Relaxed point defects in SbAs2Se8W4 (P-1)

Each is one defect in a periodic cell, named by the atoms that it adds and removes. Nearby atoms may have rearranged, and its site needn't be the most stable one. Unless it was free, the lattice is the bulk crystal's, which may come from another functional.

One interstitial W atom (As12Sb6Se48W25, charge -2), loosely relaxed in r2SCAN+rVV10:
91
Lattice="9.8619 -5.704 -0.3543 9.8617 5.7013 -0.427 5.2601 -1.0778 18.2054" pbc="T T T"
Sb 8.354 0.034 0.149
As 8.803 -3.559 0.152
As 12.022 1.807 0.19
Sb 15.263 -0.208 0.263
As 5.246 -1.981 0.383
As 11.91 -1.883 0.411
As 8.73 3.59 0.405
As 5.488 1.791 0.601
Sb 1.776 0.228 1.306
Se 16.478 -1.089 3.574
Se 14.816 1.777 3.6
Se 13.187 -1.079 3.705
Se 11.542 -3.916 3.804
Se 9.888 -1.079 3.827
Se 11.522 1.778 3.757
Se 9.898 4.629 3.798
Se 8.243 -3.931 3.908
Se 8.238 1.779 3.871
Se 6.601 -1.071 3.953
Se 4.949 1.777 4.018
Se 3.313 -1.075 4.086
W 18.178 -0.116 5.172
W 16.53 -2.976 5.259
W 14.894 -0.111 5.294
W 13.24 2.735 5.348
W 13.249 -2.961 5.406
W 11.599 -0.117 5.429
W 11.604 -5.817 5.47
W 9.947 -2.967 5.518
W 9.946 2.737 5.484
W 6.664 -2.967 5.634
W 8.31 -0.112 5.556
W 5.022 -0.118 5.693
Se 19.885 -1.053 6.785
Se 16.598 -1.056 6.909
Se 14.955 -3.914 7.003
Se 13.315 -1.041 7.042
Se 14.952 1.798 6.951
Se 11.66 -3.904 7.132
Se 11.661 1.796 7.085
Se 10.018 -1.053 7.166
Se 8.376 1.793 7.222
Se 8.369 -3.905 7.252
Se 6.735 -1.057 7.294
Se 3.447 -1.056 7.434
Se 21.647 -0.036 10.013
Se 18.362 -0.033 10.138
Se 16.719 -2.885 10.212
Se 16.723 2.817 10.178
Se 13.434 -2.885 10.342
Se 15.069 -0.031 10.256
Se 13.422 2.82 10.313
Se 11.778 -0.034 10.401
Se 10.152 2.824 10.446
Se 10.142 -2.887 10.477
Se 8.499 -0.035 10.522
Se 5.207 -0.04 10.661
W 20.066 -0.971 11.755
W 18.43 1.88 11.796
W 16.777 -0.968 11.869
W 15.136 1.885 11.908
W 15.142 -3.825 11.953
W 13.495 -0.973 11.998
W 13.49 4.725 11.978
W 11.858 -3.817 12.083
W 10.201 -0.981 12.139
W 11.854 1.876 12.061
W 8.572 1.882 12.171
W 6.923 -0.974 12.263
Se 21.774 -0.002 13.348
Se 20.138 -2.867 13.437
Se 16.854 -2.865 13.544
Se 18.479 -0.013 13.479
Se 16.846 2.838 13.523
Se 15.204 -5.717 13.642
Se 15.197 0.002 13.589
Se 13.574 -2.86 13.682
Se 11.913 -0.025 13.74
Se 13.567 2.832 13.659
Se 10.282 -2.87 13.824
Se 8.625 -0.001 13.857
As 15.981 -4.184 16.742
As 18.855 -2.645 16.801
Sb 8.976 -1.697 16.84
Sb 22.862 -1.165 16.821
Sb 16.094 -1.138 16.785
As 12.505 -3.141 17.094
As 19.375 0.684 17.095
As 12.571 1.142 17.136
As 16.255 2.78 17.424
W 8.521 0.662 17.933

One interstitial W atom (As12Sb6Se48W25, charge -4), loosely relaxed in r2SCAN+rVV10:
91
Lattice="9.8619 -5.704 -0.3543 9.8617 5.7013 -0.427 5.2601 -1.0778 18.2054" pbc="T T T"
As 12.377 -2.262 0.326
As 12.387 2.036 0.295
As 8.83 -3.769 0.405
As 8.814 3.643 0.421
Sb 8.95 -0.064 0.491
As 5.886 1.982 0.93
As 5.755 -2.23 0.984
Sb 2.084 -0.036 1.073
W 4.75 -0.094 1.918
Se 16.355 -1.041 3.458
Se 14.726 1.804 3.519
Se 13.055 -1.022 3.623
Se 11.404 -3.87 3.671
Se 11.415 1.814 3.666
Se 9.803 4.695 3.686
Se 8.115 -3.876 3.841
Se 9.802 -1.052 3.76
Se 6.486 -0.971 3.759
Se 8.146 1.81 3.777
Se 4.807 1.816 3.871
Se 3.253 -1.062 3.953
W 16.415 -2.934 5.134
W 18.067 -0.094 5.076
W 14.788 -0.087 5.214
W 13.097 -2.934 5.299
W 13.151 2.75 5.252
W 11.51 -5.738 5.356
W 9.85 -2.93 5.439
W 11.486 -0.062 5.363
W 9.853 2.808 5.382
W 6.538 -2.836 5.54
W 8.194 -0.096 5.473
W 4.955 -0.065 5.614
Se 19.796 -0.991 6.688
Se 16.496 -1.034 6.811
Se 14.844 -3.856 6.892
Se 14.872 1.844 6.86
Se 13.2 -1.013 6.962
Se 11.548 1.855 7.004
Se 11.548 -3.871 7.06
Se 9.914 -1.018 7.103
Se 8.267 1.843 7.115
Se 8.239 -3.863 7.153
Se 6.628 -0.984 7.25
Se 3.352 -1.017 7.32
Se 21.584 -0.027 10.055
Se 18.298 -0.025 10.191
Se 16.66 2.828 10.224
Se 16.655 -2.874 10.267
Se 15.021 -0.021 10.324
Se 13.371 -2.872 10.396
Se 11.724 -0.027 10.435
Se 13.371 2.831 10.366
Se 10.085 -2.877 10.516
Se 10.086 2.83 10.482
Se 8.432 -0.016 10.569
Se 5.149 -0.023 10.703
W 20.011 -0.974 11.799
W 18.372 1.899 11.842
W 16.726 -0.974 11.938
W 15.083 -3.818 12.011
W 15.093 1.896 11.975
W 13.432 4.745 12.026
W 11.789 -3.813 12.134
W 13.429 -0.958 12.058
W 11.784 1.879 12.096
W 10.147 -0.968 12.177
W 8.509 1.901 12.229
W 6.86 -0.972 12.313
Se 21.707 0.001 13.411
Se 20.084 -2.851 13.494
Se 18.441 -0.004 13.54
Se 16.793 -2.864 13.624
Se 16.8 2.852 13.584
Se 15.146 -5.708 13.699
Se 13.502 -2.852 13.737
Se 15.146 0.004 13.661
Se 13.498 2.843 13.704
Se 11.841 -0.008 13.791
Se 10.222 -2.845 13.878
Se 8.57 0.002 13.915
Sb 23.101 -1.175 16.603
Sb 20.236 -1.18 16.876
As 19.439 1.548 16.905
As 19.472 -3.967 16.961
Sb 16.661 -1.196 17.129
As 16.208 -4.891 17.279
As 16.206 2.562 17.302
As 12.899 -3.042 17.389
Sb 9.596 -1.169 17.373
As 12.953 0.762 17.355

One interstitial W atom (As12Sb6Se48W25, charge +1, atomic moments summing to 0.7 μB), loosely relaxed in r2SCAN+rVV10:
91
Lattice="9.8619 -5.704 -0.3543 9.8617 5.7013 -0.427 5.2601 -1.0778 18.2054" pbc="T T T"
Sb 15.311 0.007 0.294
As 12.22 1.946 0.296
As 12.164 -2.049 0.392
As 8.963 -3.691 0.491
As 5.474 -1.947 0.546
Sb 8.737 -0.015 0.484
As 5.668 1.782 0.536
As 8.931 3.608 0.49
Sb 2.217 0.066 0.937
W 4.735 -0.056 2.085
Se 16.394 -1.05 3.499
Se 14.727 1.801 3.521
Se 13.089 -1.018 3.63
Se 11.42 -3.875 3.688
Se 11.429 1.806 3.685
Se 9.809 4.686 3.717
Se 8.137 -3.893 3.846
Se 6.551 -1.012 3.794
Se 9.82 -1.044 3.763
Se 8.171 1.828 3.776
Se 4.819 1.848 3.88
Se 3.226 -1.093 3.97
W 18.088 -0.079 5.095
W 16.449 -2.954 5.152
W 14.808 -0.079 5.215
W 13.118 -2.927 5.297
W 13.169 2.743 5.265
W 11.525 -5.753 5.366
W 9.856 -2.933 5.433
W 11.512 -0.075 5.363
W 9.865 2.788 5.395
W 6.549 -2.913 5.544
W 8.229 -0.052 5.462
W 4.941 -0.075 5.566
Se 19.812 -1.002 6.696
Se 16.511 -1.038 6.823
Se 14.85 -3.881 6.876
Se 14.875 1.834 6.879
Se 11.567 -3.869 7.049
Se 13.227 -1.017 6.962
Se 11.57 1.841 7.014
Se 9.923 -1.017 7.09
Se 8.287 1.841 7.134
Se 8.266 -3.858 7.168
Se 6.637 -0.994 7.183
Se 3.377 -1.013 7.312
Se 21.59 -0.045 10.022
Se 16.656 -2.897 10.233
Se 18.299 -0.047 10.151
Se 16.66 2.807 10.197
Se 15.014 -0.043 10.281
Se 13.37 2.807 10.33
Se 13.374 -2.897 10.365
Se 11.725 -0.046 10.411
Se 10.084 -2.898 10.496
Se 8.438 -0.043 10.541
Se 10.088 2.809 10.457
Se 5.148 -0.045 10.673
W 20.011 -0.984 11.76
W 18.368 1.864 11.807
W 16.721 -0.986 11.891
W 15.083 1.87 11.937
W 15.083 -3.838 11.975
W 13.436 -0.983 12.019
W 13.434 4.718 11.988
W 11.797 -3.834 12.105
W 10.147 -0.985 12.149
W 11.794 1.866 12.069
W 8.508 1.874 12.193
W 6.858 -0.983 12.28
Se 20.081 -2.874 13.439
Se 21.717 -0.022 13.359
Se 18.429 -0.03 13.486
Se 16.795 2.828 13.532
Se 16.794 -2.878 13.569
Se 15.142 -0.02 13.615
Se 15.142 -5.731 13.656
Se 13.51 -2.873 13.698
Se 11.854 -0.029 13.747
Se 13.504 2.824 13.667
Se 10.217 -2.878 13.831
Se 8.566 -0.015 13.868
Sb 22.974 -1.138 16.914
As 19.436 0.883 17
Sb 16.388 -1.147 17.063
As 16.23 -4.766 17.204
As 19.471 -3.204 17.204
Sb 9.723 -1.097 17.194
As 12.979 0.919 17.238
As 16.223 2.585 17.258
As 12.853 -3.152 17.384

One interstitial W atom (As12Sb6Se48W25, charge -1, atomic moments summing to 0.9 μB), loosely relaxed in r2SCAN+rVV10:
91
Lattice="9.8619 -5.704 -0.3543 9.8617 5.7013 -0.427 5.2601 -1.0778 18.2054" pbc="T T T"
As 11.964 1.907 0.094
Sb 15.19 -0.223 0.181
As 8.776 -3.588 0.301
Sb 8.349 0.058 0.277
As 8.755 3.583 0.352
As 5.335 -2.059 0.529
As 11.959 -1.932 0.49
As 5.549 1.921 0.679
Sb 1.895 -0.068 0.993
Se 16.471 -1.074 3.603
Se 14.817 1.781 3.639
Se 13.183 -1.066 3.734
Se 11.531 -3.919 3.812
Se 11.524 1.784 3.779
Se 9.891 4.64 3.821
Se 8.234 -3.925 3.944
Se 9.887 -1.069 3.855
Se 8.236 1.788 3.902
Se 6.602 -1.061 3.988
Se 4.947 1.781 4.05
Se 3.326 -1.073 4.127
W 18.174 -0.11 5.203
W 16.525 -2.962 5.284
W 14.89 -0.107 5.328
W 13.238 -2.957 5.418
W 13.238 2.74 5.376
W 11.602 -5.815 5.492
W 9.946 -2.96 5.537
W 11.595 -0.108 5.456
W 9.948 2.746 5.503
W 8.31 -0.105 5.585
W 6.663 -2.956 5.668
W 5.026 -0.109 5.728
Se 19.885 -1.047 6.807
Se 16.594 -1.048 6.94
Se 14.947 -3.898 7.026
Se 14.95 1.806 6.982
Se 11.656 -3.899 7.146
Se 13.306 -1.042 7.066
Se 11.657 1.804 7.111
Se 10.018 -1.048 7.192
Se 8.374 1.805 7.243
Se 8.371 -3.896 7.279
Se 6.738 -1.046 7.328
Se 3.445 -1.049 7.461
Se 21.65 -0.034 9.984
Se 18.365 -0.034 10.109
Se 16.721 -2.885 10.188
Se 15.075 -0.028 10.23
Se 16.725 2.821 10.15
Se 13.435 -2.885 10.315
Se 13.427 2.823 10.285
Se 10.146 -2.885 10.45
Se 11.784 -0.031 10.366
Se 10.151 2.824 10.42
Se 8.5 -0.029 10.499
Se 5.21 -0.036 10.634
W 20.07 -0.969 11.724
W 16.781 -0.969 11.842
W 18.431 1.879 11.764
W 15.142 -3.823 11.926
W 15.141 1.888 11.884
W 13.494 4.729 11.949
W 13.497 -0.97 11.968
W 11.858 1.878 12.029
W 11.86 -3.818 12.057
W 10.209 -0.973 12.104
W 6.924 -0.971 12.237
W 8.571 1.886 12.151
Se 21.777 -0.002 13.317
Se 20.144 -2.863 13.403
Se 18.483 -0.012 13.448
Se 16.85 -2.861 13.518
Se 16.853 2.839 13.486
Se 15.206 -5.715 13.616
Se 15.2 0.001 13.559
Se 13.568 2.835 13.629
Se 13.573 -2.856 13.653
Se 11.918 -0.021 13.702
Se 10.284 -2.865 13.786
Se 8.632 -0.001 13.829
As 18.76 -2.58 16.731
Sb 16.034 -1.216 16.823
Sb 22.852 -1.136 16.815
As 15.928 -4.192 16.9
Sb 9.042 -1.764 17.04
As 16.043 2.605 17.048
As 19.374 0.769 17.065
As 12.564 1.102 17.15
As 12.571 -3.156 17.216
W 8.627 0.734 17.923

One interstitial W atom (As12Sb6Se48W25, charge -3, atomic moments summing to 0.7 μB), relaxed in r2SCAN+rVV10:
91
Lattice="9.8619 -5.704 -0.3543 9.8617 5.7013 -0.427 5.2601 -1.0778 18.2054" pbc="T T T"
As 12.356 -2.249 0.316
As 12.376 2.04 0.293
As 8.848 -3.76 0.377
As 8.828 3.651 0.381
Sb 8.947 -0.056 0.482
As 5.892 1.992 0.935
As 5.775 -2.252 1.008
Sb 2.08 -0.034 1.073
W 4.766 -0.101 1.955
Se 16.353 -1.035 3.475
Se 14.714 1.801 3.528
Se 13.061 -1.019 3.637
Se 11.41 -3.87 3.696
Se 11.415 1.813 3.683
Se 9.796 4.692 3.708
Se 8.12 -3.879 3.848
Se 6.497 -0.977 3.798
Se 9.8 -1.049 3.778
Se 8.145 1.819 3.78
Se 4.806 1.823 3.883
Se 3.242 -1.068 3.961
W 16.419 -2.94 5.147
W 18.064 -0.082 5.09
W 14.784 -0.078 5.228
W 13.107 -2.924 5.315
W 13.15 2.754 5.268
W 11.513 -5.751 5.369
W 11.488 -0.068 5.376
W 9.844 2.798 5.395
W 6.534 -2.88 5.55
W 9.842 -2.932 5.451
W 8.207 -0.066 5.482
W 4.932 -0.062 5.619
Se 19.79 -0.995 6.696
Se 16.494 -1.033 6.822
Se 14.844 -3.859 6.902
Se 14.862 1.843 6.88
Se 13.203 -1.01 6.977
Se 11.547 1.853 7.017
Se 11.55 -3.871 7.065
Se 9.91 -1.016 7.111
Se 8.266 1.85 7.136
Se 8.242 -3.863 7.171
Se 6.626 -0.99 7.225
Se 3.351 -1.017 7.334
Se 21.583 -0.029 10.042
Se 18.297 -0.028 10.174
Se 16.659 2.826 10.216
Se 16.656 -2.874 10.257
Se 15.019 -0.025 10.308
Se 13.372 -2.875 10.382
Se 11.724 -0.028 10.426
Se 13.371 2.827 10.35
Se 10.081 -2.88 10.505
Se 10.082 2.828 10.47
Se 8.433 -0.019 10.556
Se 5.146 -0.024 10.69
W 20.005 -0.973 11.785
W 18.372 1.888 11.828
W 16.726 -0.969 11.923
W 15.08 -3.818 11.996
W 13.433 -0.963 12.043
W 15.086 1.89 11.961
W 13.432 4.739 12.01
W 11.79 -3.812 12.12
W 11.784 1.885 12.083
W 10.143 -0.97 12.163
W 8.509 1.894 12.217
W 6.858 -0.965 12.3
Se 21.709 0 13.391
Se 20.08 -2.853 13.478
Se 18.44 -0.007 13.529
Se 16.793 -2.864 13.606
Se 15.144 0 13.648
Se 16.797 2.849 13.562
Se 15.142 -5.71 13.682
Se 13.502 -2.855 13.723
Se 13.498 2.839 13.689
Se 11.843 -0.008 13.771
Se 10.219 -2.85 13.86
Se 8.57 -0.002 13.901
Sb 23.088 -1.158 16.585
Sb 20.244 -1.175 16.937
As 19.45 1.547 16.931
As 19.468 -3.96 16.98
Sb 16.654 -1.18 17.094
As 16.224 -4.896 17.264
As 12.947 0.776 17.342
As 16.221 2.57 17.287
As 12.893 -3.046 17.388
Sb 9.635 -1.157 17.443

One interstitial Sb atom (As12Sb7Se48W24, charge +1), loosely relaxed in r2SCAN+rVV10:
91
Lattice="9.8619 -5.704 -0.3543 9.8617 5.7013 -0.427 5.2601 -1.0778 18.2054" pbc="T T T"
Sb 15.392 0.162 0.226
As 12.222 1.821 0.277
As 8.864 -3.307 0.366
Sb 8.529 0.154 0.418
As 5.527 2.195 0.445
As 8.891 3.616 0.408
As 12.256 -2.22 0.534
As 5.335 -1.901 0.535
Sb 2.886 0.841 1.426
Se 16.431 -1.125 3.644
Se 14.771 1.736 3.686
Se 13.148 -1.105 3.769
Se 11.484 1.732 3.824
Se 11.484 -3.974 3.861
Se 9.849 -1.115 3.891
Se 8.203 1.744 3.945
Se 9.853 4.59 3.862
Se 8.192 -3.974 3.975
Se 6.566 -1.11 4.02
Se 4.925 1.736 4.086
Se 3.273 -1.146 4.176
W 18.136 -0.155 5.234
W 16.493 -3.01 5.327
W 13.204 -3.003 5.442
W 14.852 -0.154 5.365
W 13.197 2.681 5.425
W 11.562 -5.868 5.534
W 11.557 -0.16 5.492
W 9.912 2.699 5.543
W 9.898 -3.005 5.57
W 8.273 -0.151 5.618
W 6.624 -3.005 5.701
W 4.982 -0.16 5.752
Se 19.844 -1.093 6.845
Se 16.559 -1.094 6.975
Se 14.917 1.755 7.022
Se 14.905 -3.949 7.055
Se 13.271 -1.095 7.1
Se 11.62 -3.942 7.175
Se 9.977 -1.098 7.228
Se 11.616 1.748 7.156
Se 8.332 -3.942 7.313
Se 8.339 1.755 7.282
Se 6.696 -1.091 7.356
Se 3.409 -1.099 7.498
Se 21.625 -0.044 10.01
Se 18.342 -0.046 10.13
Se 16.695 -2.899 10.204
Se 15.045 -0.041 10.25
Se 16.702 2.807 10.177
Se 13.406 -2.905 10.341
Se 13.404 2.811 10.31
Se 11.754 -0.046 10.389
Se 10.129 2.809 10.44
Se 10.122 -2.9 10.483
Se 8.475 -0.044 10.521
Se 5.184 -0.049 10.656
W 20.048 -0.985 11.745
W 18.406 1.863 11.791
W 15.121 -3.833 11.948
W 16.757 -0.985 11.855
W 15.117 1.876 11.907
W 13.465 -0.989 11.985
W 13.468 4.718 11.973
W 11.834 -3.834 12.092
W 10.182 -0.985 12.133
W 11.834 1.863 12.051
W 8.546 1.875 12.169
W 6.897 -0.982 12.259
Se 21.751 -0.021 13.344
Se 20.121 -2.878 13.419
Se 16.833 -2.868 13.538
Se 18.457 -0.035 13.465
Se 16.83 2.828 13.509
Se 15.18 -5.721 13.631
Se 15.17 -0.02 13.558
Se 13.544 2.824 13.65
Se 13.551 -2.869 13.675
Se 11.894 -0.033 13.723
Se 10.252 -2.877 13.818
Se 8.601 -0.007 13.843
Sb 23.105 -0.971 16.824
Sb 16 -0.8 16.787
As 15.916 -3.776 16.925
As 19.422 0.937 16.93
As 15.999 2.055 17.006
As 19.354 -2.911 17.09
Sb 9.746 -0.951 17.12
Sb 6.765 -0.827 17.244
As 12.781 1.082 17.169
As 12.61 -2.938 17.268

One interstitial Sb atom (As12Sb7Se48W24, charge -1), relaxed in r2SCAN+rVV10:
91
Lattice="9.8619 -5.704 -0.3543 9.8617 5.7013 -0.427 5.2601 -1.0778 18.2054" pbc="T T T"
As 11.989 2.264 -0.26
Sb 1.901 -0.019 0.14
As 11.961 -1.822 0.219
As 8.952 -3.642 0.282
As 8.878 3.623 0.295
Sb 8.246 -0.008 0.351
Sb 15.373 -0.121 0.474
As 5.623 -2.865 0.633
As 5.587 2.653 0.724
Sb 5.221 -0.095 1.177
Se 16.465 -1.093 3.661
Se 14.803 1.766 3.691
Se 11.518 -3.936 3.834
Se 13.175 -1.08 3.757
Se 11.518 1.771 3.798
Se 9.873 -1.086 3.882
Se 8.224 1.771 3.932
Se 9.878 4.627 3.856
Se 8.221 -3.942 3.98
Se 6.589 -1.096 4.039
Se 3.302 -1.087 4.15
Se 4.944 1.765 4.088
W 18.166 -0.123 5.243
W 16.52 -2.982 5.33
W 13.225 -2.971 5.441
W 14.876 -0.127 5.368
W 13.223 2.73 5.411
W 11.591 -5.827 5.525
W 11.585 -0.124 5.478
W 9.939 2.728 5.528
W 9.937 -2.976 5.564
W 8.302 -0.12 5.617
W 6.653 -2.983 5.717
W 5.002 -0.129 5.757
Se 19.878 -1.068 6.837
Se 16.585 -1.064 6.981
Se 14.931 1.787 7.022
Se 14.929 -3.916 7.056
Se 13.289 -1.062 7.095
Se 11.644 1.784 7.137
Se 11.649 -3.911 7.174
Se 10.01 -1.064 7.218
Se 8.369 -3.91 7.318
Se 8.371 1.786 7.276
Se 6.723 -1.06 7.36
Se 3.429 -1.063 7.496
Se 21.646 -0.04 9.965
Se 18.356 -0.046 10.09
Se 16.72 2.812 10.139
Se 16.709 -2.885 10.17
Se 15.068 -0.029 10.229
Se 13.438 -2.885 10.306
Se 13.428 2.813 10.274
Se 10.144 -2.891 10.431
Se 11.785 -0.037 10.354
Se 10.151 2.82 10.398
Se 8.493 -0.03 10.473
Se 5.201 -0.038 10.618
W 20.065 -0.974 11.703
W 18.431 1.863 11.74
W 16.778 -0.978 11.831
W 15.142 -3.828 11.918
W 15.138 1.886 11.882
W 13.487 4.721 11.931
W 11.863 -3.826 12.036
W 13.491 -0.976 11.963
W 11.853 1.872 12.012
W 10.2 -0.971 12.081
W 8.563 1.889 12.122
W 6.919 -0.972 12.213
Se 21.772 -0.007 13.3
Se 20.137 -2.868 13.38
Se 18.48 -0.026 13.431
Se 16.854 -2.866 13.511
Se 16.867 2.84 13.465
Se 15.2 -5.727 13.597
Se 13.569 -2.866 13.644
Se 15.198 -0.004 13.557
Se 13.555 2.832 13.615
Se 10.284 -2.868 13.748
Se 11.906 -0.025 13.693
Se 8.619 0.007 13.793
As 19.216 1.58 16.504
As 15.74 2.591 16.644
Sb 9.449 -1.431 16.746
Sb 16.174 -1.046 16.795
As 16.087 -4.483 16.882
Sb 22.846 -1.127 16.873
As 19.234 -2.825 17.035
As 12.68 -3.331 17.208
As 12.615 1.127 17.233

One interstitial Sb atom (As12Sb7Se48W24, charge -3), relaxed in r2SCAN+rVV10:
91
Lattice="9.8619 -5.704 -0.3543 9.8617 5.7013 -0.427 5.2601 -1.0778 18.2054" pbc="T T T"
As 12.079 1.74 -0.489
As 12.017 -2.198 -0.002
Sb 15.147 -0.097 0.014
As 8.881 -3.809 0.132
Sb 8.646 -0.241 0.168
As 8.922 3.45 0.273
As 5.496 -2.324 0.388
As 5.584 1.878 0.47
Sb 2.068 -0.221 0.631
Se 12.755 3.071 1.392
Se 19.696 -0.911 3.62
Se 16.409 -0.909 3.745
Se 14.765 -3.751 3.844
Se 14.769 1.944 3.807
Se 13.119 -0.9 3.885
Se 11.476 -3.752 3.96
Se 9.843 -0.907 4.014
Sb 3.283 -0.849 4.026
Se 11.462 1.92 3.969
Se 8.193 -3.762 4.092
Se 6.56 -0.902 4.144
Se 8.188 1.938 4.057
W 18.115 0.047 5.346
W 16.476 -2.794 5.432
W 14.838 0.052 5.481
W 13.186 2.888 5.528
W 13.185 -2.792 5.564
W 11.54 0.042 5.634
W 11.525 -5.629 5.654
W 9.9 -2.796 5.692
W 8.269 0.047 5.744
W 9.889 2.895 5.664
W 6.622 -2.803 5.823
W 5.013 0.079 5.896
Se 19.82 -0.896 6.958
Se 16.542 -0.888 7.084
Se 14.908 1.962 7.134
Se 14.899 -3.714 7.18
Se 13.262 -0.886 7.221
Se 11.61 -3.724 7.304
Se 11.601 1.962 7.276
Se 8.325 -3.746 7.424
Se 9.965 -0.898 7.357
Se 8.318 1.96 7.394
Se 6.702 -0.902 7.487
Se 3.394 -0.883 7.573
Se 21.622 0.015 10.01
Se 18.326 0.001 10.135
Se 16.688 -2.852 10.218
Se 16.698 2.862 10.19
Se 13.406 -2.84 10.34
Se 15.043 0.012 10.268
Se 13.406 2.858 10.309
Se 11.755 0.004 10.397
Se 10.128 2.864 10.444
Se 10.122 -2.847 10.479
Se 8.475 0.005 10.526
Se 5.177 0.008 10.661
W 20.038 -0.926 11.742
W 18.412 1.906 11.788
W 16.749 -0.941 11.873
W 15.111 1.925 11.922
W 15.102 -3.78 11.96
W 13.466 -0.943 12
W 13.462 4.761 11.968
W 11.84 -3.77 12.09
W 10.179 -0.939 12.137
W 11.837 1.916 12.053
W 8.55 1.914 12.169
W 6.897 -0.922 12.266
Se 21.75 0.033 13.343
Se 20.12 -2.818 13.417
Se 16.836 -2.841 13.549
Se 18.446 0.01 13.467
Se 16.841 2.88 13.505
Se 15.161 -5.683 13.636
Se 15.172 0.035 13.606
Se 13.554 -2.812 13.693
Se 11.885 0.015 13.733
Se 13.54 2.872 13.656
Se 10.254 -2.829 13.822
Se 8.605 0.036 13.864
Sb 15.988 -1.66 16.472
As 19.565 0.775 16.546
Sb 22.863 -1.338 16.724
As 16.116 -4.96 16.834
As 15.991 2.55 16.77
As 19.389 -3.33 16.912
As 12.761 -3.323 17.014
As 12.804 0.835 17.128
Sb 9.75 -1.249 17.298

One interstitial As atom (As13Sb6Se48W24, charge +1), relaxed in r2SCAN+rVV10:
91
Lattice="9.8619 -5.704 -0.3543 9.8617 5.7013 -0.427 5.2601 -1.0778 18.2054" pbc="T T T"
Sb 8.786 0.054 0.247
As 12.447 1.67 0.221
As 9.114 -3.405 0.259
Sb 15.679 0.068 0.255
As 9.209 3.55 0.27
As 12.484 -2.558 0.646
As 5.988 2.14 0.642
As 5.716 -2.321 0.657
As 2.619 0.629 1.361
Se 16.368 -1.069 3.655
Se 14.712 1.794 3.692
Se 13.081 -1.044 3.782
Se 11.425 1.794 3.824
Se 11.419 -3.901 3.878
Se 9.791 -1.061 3.903
Se 8.145 1.797 3.942
Se 9.792 4.654 3.862
Se 8.139 -3.908 3.983
Se 6.503 -1.049 4.028
Se 4.845 1.794 4.083
Se 3.216 -1.079 4.177
W 18.075 -0.096 5.238
W 16.426 -2.958 5.322
W 14.79 -0.095 5.374
W 13.138 2.744 5.426
W 11.5 -5.803 5.538
W 13.139 -2.941 5.455
W 11.495 -0.095 5.502
W 9.85 2.76 5.542
W 9.842 -2.946 5.59
W 8.212 -0.093 5.623
W 6.563 -2.945 5.706
W 4.919 -0.099 5.757
Se 19.782 -1.035 6.847
Se 16.499 -1.043 6.976
Se 14.855 1.816 7.027
Se 14.846 -3.89 7.059
Se 13.208 -1.031 7.11
Se 11.561 -3.885 7.192
Se 9.916 -1.033 7.239
Se 11.553 1.815 7.158
Se 8.267 -3.887 7.322
Se 8.276 1.816 7.281
Se 6.634 -1.032 7.36
Se 3.347 -1.038 7.501
Se 21.557 -0.032 10.002
Se 18.274 -0.032 10.12
Se 16.628 -2.884 10.195
Se 14.976 -0.028 10.236
Se 16.633 2.823 10.166
Se 13.335 -2.891 10.33
Se 13.332 2.826 10.301
Se 11.684 -0.029 10.378
Se 10.059 2.825 10.432
Se 10.055 -2.888 10.469
Se 8.408 -0.03 10.509
Se 5.115 -0.035 10.645
W 19.978 -0.971 11.737
W 16.686 -0.967 11.845
W 18.34 1.878 11.778
W 15.051 -3.821 11.935
W 15.046 1.887 11.894
W 13.396 -0.973 11.973
W 11.762 1.878 12.044
W 13.402 4.732 11.965
W 11.763 -3.821 12.083
W 10.114 -0.974 12.119
W 6.831 -0.963 12.248
W 8.479 1.886 12.16
Se 21.684 -0.009 13.337
Se 20.049 -2.863 13.414
Se 16.763 -2.856 13.518
Se 18.388 -0.017 13.454
Se 16.759 2.844 13.485
Se 15.115 -5.706 13.624
Se 15.096 -0.008 13.552
Se 13.476 2.835 13.636
Se 13.483 -2.853 13.659
Se 11.823 -0.021 13.714
Se 10.183 -2.86 13.81
Se 8.543 0 13.84
Sb 16.281 -0.912 16.649
Sb 23.319 -1.069 16.726
As 16.236 -3.833 16.908
As 19.659 0.766 16.905
As 16.329 1.982 16.893
Sb 7.101 -0.895 17.027
As 12.998 1.046 17.103
As 12.809 -3.087 17.183
As 19.645 -3.172 17.277
Sb 9.889 -1.068 17.942
